Relaxed structures from a DFT study of a neutral Si atom on Ga's site in clean GaN(10-10), strained by +3.0% in its plane

They can include metastable forms and reference structures, such as a clean host or a free molecule. Learned potentials proposed many of the starting structures, and made any amorphous part.

A slab (Ga79H16N80Si, net moment 1 μB), relaxed in r2SCAN+rVV10 with the first 48 atoms held:
176
Lattice="13.0888 0 0 0 10.6586 0 0 0 25" pbc="T T F"
H 0 4.79 6
H 3.272 4.79 6
H 6.544 4.79 6
H 9.817 4.79 6
H 0 10.119 6
H 3.272 10.119 6
H 6.544 10.119 6
H 9.817 10.119 6
H 0 2.355 6.526
H 3.272 2.355 6.526
H 6.544 2.355 6.526
H 9.817 2.355 6.526
H 0 7.684 6.526
H 3.272 7.684 6.526
H 6.544 7.684 6.526
H 9.817 7.684 6.526
Ga 0 0 7.474
Ga 3.272 0 7.474
Ga 6.544 0 7.474
Ga 9.817 0 7.474
N 0 2.008 7.474
N 3.272 2.008 7.474
N 6.544 2.008 7.474
N 9.817 2.008 7.474
Ga 0 5.329 7.474
Ga 3.272 5.329 7.474
Ga 6.544 5.329 7.474
Ga 9.817 5.329 7.474
N 0 7.337 7.474
N 3.272 7.337 7.474
N 6.544 7.337 7.474
N 9.817 7.337 7.474
Ga 1.636 2.665 8.372
Ga 4.908 2.665 8.372
Ga 8.181 2.665 8.372
Ga 11.453 2.665 8.372
N 1.636 4.672 8.372
N 4.908 4.672 8.372
N 8.181 4.672 8.372
N 11.453 4.672 8.372
Ga 1.636 7.994 8.372
Ga 4.908 7.994 8.372
Ga 8.181 7.994 8.372
Ga 11.453 7.994 8.372
N 1.636 10.002 8.372
N 4.908 10.002 8.372
N 8.181 10.002 8.372
N 11.453 10.002 8.372
N 1.638 1.981 10.189
N 4.908 1.984 10.19
N 8.179 1.981 10.189
N 11.453 1.982 10.189
Ga 1.635 5.312 10.193
Ga 4.908 5.312 10.191
Ga 8.181 5.312 10.193
Ga 11.453 5.311 10.193
N 1.639 7.314 10.19
N 4.908 7.312 10.188
N 8.178 7.314 10.19
N 11.453 7.313 10.189
Ga 1.639 10.64 10.196
Ga 4.908 10.644 10.192
Ga 8.178 10.64 10.196
Ga 11.453 10.641 10.192
Ga -0.001 2.661 11.073
Ga 3.271 2.664 11.069
Ga 6.546 2.664 11.069
Ga 9.817 2.661 11.073
N 0.001 4.647 11.07
N 3.273 4.649 11.072
N 6.544 4.649 11.072
N 9.816 4.647 11.07
Ga 0 7.99 11.074
Ga 3.275 7.987 11.073
Ga 6.542 7.987 11.073
Ga 9.817 7.99 11.074
N 0.003 9.977 11.07
N 3.285 9.976 11.091
N 6.532 9.976 11.091
N 9.814 9.977 11.07
N 0.001 1.981 12.905
N 3.269 1.98 12.904
N 6.547 1.979 12.903
N 9.816 1.981 12.905
Ga 3.275 5.307 12.904
Ga 6.542 5.307 12.904
Ga 9.818 5.316 12.901
Ga 13.087 5.316 12.901
N 0.002 7.31 12.905
N 3.282 7.315 12.908
N 6.535 7.315 12.908
N 9.814 7.31 12.905
Ga 9.819 10.646 12.899
Ga 13.086 10.646 12.899
Ga 3.258 10.656 12.911
Ga 6.559 10.656 12.911
Ga 4.908 2.63 13.761
Ga 1.631 2.665 13.772
Ga 8.186 2.665 13.772
Ga 11.453 2.661 13.774
N 1.638 4.649 13.763
N 4.908 4.614 13.767
N 8.179 4.649 13.763
N 11.453 4.647 13.762
Ga 1.635 7.983 13.772
Ga 4.908 7.974 13.785
Ga 8.181 7.983 13.772
Ga 11.453 7.988 13.772
N 1.639 9.971 13.762
N 8.178 9.971 13.762
N 11.453 9.975 13.757
N 4.908 10.031 13.892
N 4.908 1.795 15.6
N 1.637 1.969 15.61
N 8.179 1.969 15.61
N 11.453 1.976 15.613
Ga 1.643 5.295 15.619
Ga 4.908 5.278 15.614
Ga 8.173 5.295 15.619
Ga 11.453 5.304 15.615
N 1.652 7.314 15.617
N 4.908 7.277 15.603
N 8.165 7.314 15.617
N 11.453 7.308 15.611
Ga 1.651 10.64 15.599
Si 4.909 10.621 15.584
Ga 8.165 10.64 15.6
Ga 11.453 10.634 15.606
Ga 3.269 2.633 16.45
Ga 6.547 2.633 16.449
Ga 9.818 2.674 16.447
Ga 13.087 2.674 16.447
N 3.284 4.608 16.448
N 6.533 4.608 16.448
Ga 0.002 8 16.442
Ga 3.296 7.993 16.434
Ga 6.521 7.993 16.434
Ga 9.814 8 16.442
N 0.019 9.979 16.439
N 3.42 10.028 16.365
N 6.397 10.028 16.365
N 9.798 9.979 16.439
N 0.003 4.65 16.454
N 9.813 4.65 16.454
N 0.001 1.952 18.344
N 3.28 1.953 18.346
N 6.537 1.953 18.346
N 9.815 1.952 18.344
N -0.001 7.279 18.341
N 3.281 7.281 18.322
N 6.536 7.281 18.321
N 9.817 7.279 18.341
Ga -0.001 5.287 18.393
Ga 3.275 5.28 18.388
Ga 6.542 5.28 18.387
Ga 9.818 5.287 18.393
Ga 0.001 10.623 18.37
Ga 3.302 10.634 18.4
Ga 6.515 10.634 18.401
Ga 9.816 10.623 18.37
Ga 1.634 2.8 18.928
Ga 4.908 2.811 18.94
Ga 8.183 2.8 18.927
Ga 11.453 2.798 18.923
Ga 1.64 8.117 18.899
Ga 4.908 8.115 18.936
Ga 8.177 8.117 18.898
Ga 11.453 8.128 18.915
N 1.658 9.938 19.008
N 8.159 9.938 19.009
N 1.639 4.617 19.087
N 4.908 4.626 19.102
N 8.177 4.617 19.087
N 11.453 4.614 19.092
N 4.908 9.934 19.106
N 11.453 9.947 19.068

A slab (Ga79H16N80Si, net moment 1 μB), relaxed in r2SCAN+rVV10 with the first 48 atoms held:
176
Lattice="13.0888 0 0 0 10.6586 0 0 0 25" pbc="T T F"
H 0 4.79 6
H 3.272 4.79 6
H 6.544 4.79 6
H 9.817 4.79 6
H 0 10.119 6
H 3.272 10.119 6
H 6.544 10.119 6
H 9.817 10.119 6
H 0 2.355 6.526
H 3.272 2.355 6.526
H 6.544 2.355 6.526
H 9.817 2.355 6.526
H 0 7.684 6.526
H 3.272 7.684 6.526
H 6.544 7.684 6.526
H 9.817 7.684 6.526
Ga 0 0 7.474
Ga 3.272 0 7.474
Ga 6.544 0 7.474
Ga 9.817 0 7.474
N 0 2.008 7.474
N 3.272 2.008 7.474
N 6.544 2.008 7.474
N 9.817 2.008 7.474
Ga 0 5.329 7.474
Ga 3.272 5.329 7.474
Ga 6.544 5.329 7.474
Ga 9.817 5.329 7.474
N 0 7.337 7.474
N 3.272 7.337 7.474
N 6.544 7.337 7.474
N 9.817 7.337 7.474
Ga 1.636 2.665 8.372
Ga 4.908 2.665 8.372
Ga 8.181 2.665 8.372
Ga 11.453 2.665 8.372
N 1.636 4.672 8.372
N 4.908 4.672 8.372
N 8.181 4.672 8.372
N 11.453 4.672 8.372
Ga 1.636 7.994 8.372
Ga 4.908 7.994 8.372
Ga 8.181 7.994 8.372
Ga 11.453 7.994 8.372
N 1.636 10.002 8.372
N 4.908 10.002 8.372
N 8.181 10.002 8.372
N 11.453 10.002 8.372
N 1.638 1.981 10.189
N 4.908 1.984 10.19
N 8.179 1.982 10.189
N 11.453 1.983 10.189
Ga 1.635 5.312 10.193
Ga 4.908 5.311 10.191
Ga 8.181 5.312 10.192
Ga 11.453 5.311 10.193
N 1.639 7.314 10.19
N 4.908 7.312 10.188
N 8.178 7.314 10.19
N 11.453 7.313 10.189
Ga 1.639 10.64 10.196
Ga 4.908 10.645 10.192
Ga 8.178 10.641 10.196
Ga 11.453 10.642 10.193
Ga 0 2.661 11.075
Ga 3.27 2.664 11.071
Ga 6.545 2.664 11.07
Ga 9.818 2.661 11.074
N 0.001 4.648 11.069
N 3.273 4.649 11.07
N 6.544 4.649 11.069
N 9.816 4.648 11.067
Ga 0 7.991 11.074
Ga 3.274 7.987 11.074
Ga 6.542 7.987 11.072
Ga 9.817 7.991 11.073
N 0.003 9.977 11.07
N 3.285 9.977 11.091
N 6.532 9.977 11.09
N 9.814 9.977 11.069
N 0.002 1.981 12.904
N 3.268 1.98 12.903
N 6.547 1.981 12.902
N 9.816 1.982 12.904
Ga 0 5.314 12.902
Ga 3.273 5.305 12.905
Ga 6.54 5.306 12.901
Ga 9.819 5.315 12.899
N 0.002 7.31 12.904
N 3.282 7.315 12.907
N 6.535 7.315 12.906
N 9.814 7.31 12.903
Ga 9.821 10.647 12.899
Ga 13.087 10.647 12.901
Ga 3.257 10.657 12.911
Ga 6.558 10.658 12.909
Ga 4.904 2.628 13.767
Ga 1.631 2.664 13.782
Ga 8.186 2.664 13.77
Ga 11.457 2.661 13.78
N 1.638 4.649 13.761
N 4.909 4.613 13.762
N 8.179 4.649 13.757
N 11.452 4.647 13.755
Ga 1.635 7.985 13.772
Ga 4.908 7.975 13.782
Ga 8.181 7.984 13.768
Ga 11.454 7.99 13.77
N 1.639 9.972 13.761
N 8.178 9.972 13.759
N 11.452 9.975 13.755
N 4.91 10.03 13.887
N 4.909 1.795 15.596
N 1.637 1.967 15.609
N 8.179 1.97 15.608
N 11.457 1.979 15.612
Ga 1.642 5.29 15.623
Ga 4.903 5.272 15.61
Ga 8.173 5.291 15.613
Ga 11.457 5.298 15.612
N 1.652 7.314 15.613
N 4.91 7.276 15.598
N 8.165 7.314 15.612
N 11.452 7.307 15.606
Ga 1.653 10.642 15.604
Si 4.906 10.626 15.581
Ga 8.165 10.642 15.596
Ga 11.458 10.642 15.606
Ga 6.539 2.629 16.441
Ga 9.826 2.671 16.44
N 0.001 4.648 16.443
N 3.285 4.607 16.438
N 6.533 4.606 16.438
N 9.811 4.649 16.444
Ga 0.002 8.003 16.436
Ga 3.296 7.998 16.426
Ga 6.52 7.996 16.421
Ga 9.817 8.002 16.431
N 0.017 9.978 16.435
N 3.423 10.024 16.357
N 6.398 10.027 16.36
N 9.797 9.98 16.433
Ga 3.242 2.633 16.493
Ga 0.02 2.67 16.489
N 3.289 1.957 18.341
N 6.542 1.956 18.342
N 9.809 1.955 18.34
N 13.083 1.956 18.339
N 3.287 7.276 18.308
N 6.537 7.283 18.31
N 9.816 7.28 18.33
N 13.082 7.273 18.327
Ga 3.299 0 18.415
Ga 0.014 5.264 18.389
Ga 3.257 5.258 18.384
Ga 6.537 5.278 18.377
Ga 9.822 5.284 18.384
Ga 0.003 10.646 18.377
Ga 6.513 10.639 18.398
Ga 9.819 10.627 18.366
Ga 4.895 2.813 18.912
Ga 8.183 2.81 18.896
Ga 11.465 2.796 18.903
Ga 1.639 8.109 18.86
Ga 4.904 8.122 18.898
Ga 8.178 8.124 18.864
Ga 11.457 8.132 18.889
N 1.658 9.922 18.983
N 8.159 9.939 19
N 1.638 4.611 19.061
N 4.911 4.626 19.089
N 8.176 4.623 19.075
N 11.449 4.612 19.078
N 4.91 9.932 19.102
N 11.451 9.944 19.061
Ga 1.631 2.744 19.271

A slab (Ga79H16N80Si, net moment 1 μB), relaxed in r2SCAN+rVV10 with the first 48 atoms held:
176
Lattice="13.0888 0 0 0 10.6586 0 0 0 25" pbc="T T F"
H 0 4.79 6
H 3.272 4.79 6
H 6.544 4.79 6
H 9.817 4.79 6
H 0 10.119 6
H 3.272 10.119 6
H 6.544 10.119 6
H 9.817 10.119 6
H 0 2.355 6.526
H 3.272 2.355 6.526
H 6.544 2.355 6.526
H 9.817 2.355 6.526
H 0 7.684 6.526
H 3.272 7.684 6.526
H 6.544 7.684 6.526
H 9.817 7.684 6.526
Ga 0 0 7.474
Ga 3.272 0 7.474
Ga 6.544 0 7.474
Ga 9.817 0 7.474
N 0 2.008 7.474
N 3.272 2.008 7.474
N 6.544 2.008 7.474
N 9.817 2.008 7.474
Ga 0 5.329 7.474
Ga 3.272 5.329 7.474
Ga 6.544 5.329 7.474
Ga 9.817 5.329 7.474
N 0 7.337 7.474
N 3.272 7.337 7.474
N 6.544 7.337 7.474
N 9.817 7.337 7.474
Ga 1.636 2.665 8.372
Ga 4.908 2.665 8.372
Ga 8.181 2.665 8.372
Ga 11.453 2.665 8.372
N 1.636 4.672 8.372
N 4.908 4.672 8.372
N 8.181 4.672 8.372
N 11.453 4.672 8.372
Ga 1.636 7.994 8.372
Ga 4.908 7.994 8.372
Ga 8.181 7.994 8.372
Ga 11.453 7.994 8.372
N 1.636 10.002 8.372
N 4.908 10.002 8.372
N 8.181 10.002 8.372
N 11.453 10.002 8.372
N 1.634 1.977 10.186
N 4.911 1.977 10.186
N 8.18 1.981 10.187
N 11.454 1.981 10.187
Ga 1.639 5.302 10.195
Ga 4.906 5.302 10.195
Ga 8.183 5.311 10.193
Ga 11.45 5.311 10.193
N 1.646 7.317 10.189
N 4.898 7.317 10.189
N 8.179 7.311 10.187
N 11.455 7.311 10.187
Ga 1.619 10.648 10.195
Ga 4.926 10.648 10.195
Ga 8.185 10.641 10.192
Ga 11.448 10.641 10.192
Ga 3.272 2.626 11.065
Ga 6.551 2.666 11.072
Ga 9.817 2.662 11.075
Ga 13.082 2.666 11.072
N 0.002 4.649 11.067
N 3.272 4.61 11.073
N 6.543 4.649 11.067
N 9.817 4.646 11.068
Ga 3.272 7.973 11.085
Ga 6.546 7.983 11.073
Ga 9.817 7.988 11.075
Ga 13.087 7.983 11.073
N 0.003 9.97 11.064
N 6.541 9.97 11.064
N 9.817 9.974 11.067
N 3.272 10.028 11.195
N 3.272 1.795 12.889
N 0.001 1.973 12.896
N 6.543 1.973 12.896
N 9.817 1.977 12.9
Ga 0.005 5.306 12.904
Ga 3.272 5.288 12.901
Ga 6.539 5.306 12.905
Ga 9.817 5.315 12.902
N 0.016 7.315 12.904
N 3.272 7.281 12.893
N 6.528 7.315 12.904
N 9.817 7.311 12.901
Si 3.272 10.632 12.877
Ga 9.817 10.643 12.899
Ga 0.012 10.652 12.882
Ga 6.533 10.652 12.882
N 1.783 10.027 13.675
N 4.761 10.027 13.675
N 8.157 9.973 13.746
N 11.476 9.973 13.745
Ga 1.628 2.625 13.776
Ga 4.917 2.625 13.776
Ga 8.184 2.659 13.776
Ga 11.449 2.659 13.776
N 1.646 4.608 13.751
N 4.898 4.608 13.751
N 8.177 4.645 13.755
N 11.457 4.645 13.755
Ga 1.658 7.974 13.763
Ga 4.886 7.974 13.762
Ga 8.177 7.984 13.774
Ga 11.456 7.984 13.774
N 1.642 1.97 15.607
N 4.902 1.97 15.607
N 8.178 1.973 15.606
N 11.455 1.973 15.606
Ga 1.639 5.292 15.612
Ga 4.905 5.292 15.612
Ga 8.18 5.3 15.616
Ga 11.453 5.3 15.616
N 1.642 7.306 15.591
N 4.902 7.306 15.591
N 8.179 7.301 15.605
N 11.455 7.301 15.605
Ga 1.662 10.64 15.612
Ga 4.883 10.64 15.612
Ga 8.176 10.632 15.605
Ga 11.458 10.632 15.605
Ga -0.001 2.67 16.445
Ga 6.545 2.67 16.445
Ga 9.817 2.669 16.444
N 0.005 4.645 16.447
N 6.54 4.645 16.446
N 9.817 4.644 16.447
Ga 0.004 7.994 16.435
Ga 3.272 7.991 16.449
Ga 6.541 7.994 16.435
Ga 9.817 7.997 16.439
N 0.022 9.972 16.408
N 3.272 9.967 16.45
N 6.523 9.972 16.408
N 9.817 9.974 16.428
Ga 3.272 2.675 16.454
N 3.272 4.648 16.453
N 0.003 1.946 18.334
N 3.272 1.947 18.341
N 6.542 1.946 18.334
N 9.817 1.946 18.336
N 0.003 7.275 18.329
N 3.273 7.275 18.339
N 6.541 7.275 18.33
N 9.817 7.274 18.335
Ga 0.001 5.282 18.392
Ga 3.272 5.283 18.4
Ga 6.543 5.282 18.391
Ga 9.817 5.281 18.39
Ga 0.007 10.615 18.374
Ga 3.272 10.615 18.398
Ga 6.537 10.614 18.374
Ga 9.817 10.614 18.371
Ga 1.635 2.794 18.924
Ga 4.909 2.793 18.924
Ga 8.181 2.791 18.915
Ga 11.453 2.791 18.916
Ga 1.635 8.121 18.915
Ga 4.909 8.122 18.916
Ga 8.179 8.12 18.902
Ga 11.454 8.12 18.904
N 8.176 9.937 19.05
N 11.457 9.937 19.05
N 1.636 4.61 19.093
N 4.909 4.609 19.09
N 8.179 4.607 19.082
N 11.454 4.607 19.083
N 1.635 9.938 19.076
N 4.91 9.938 19.078
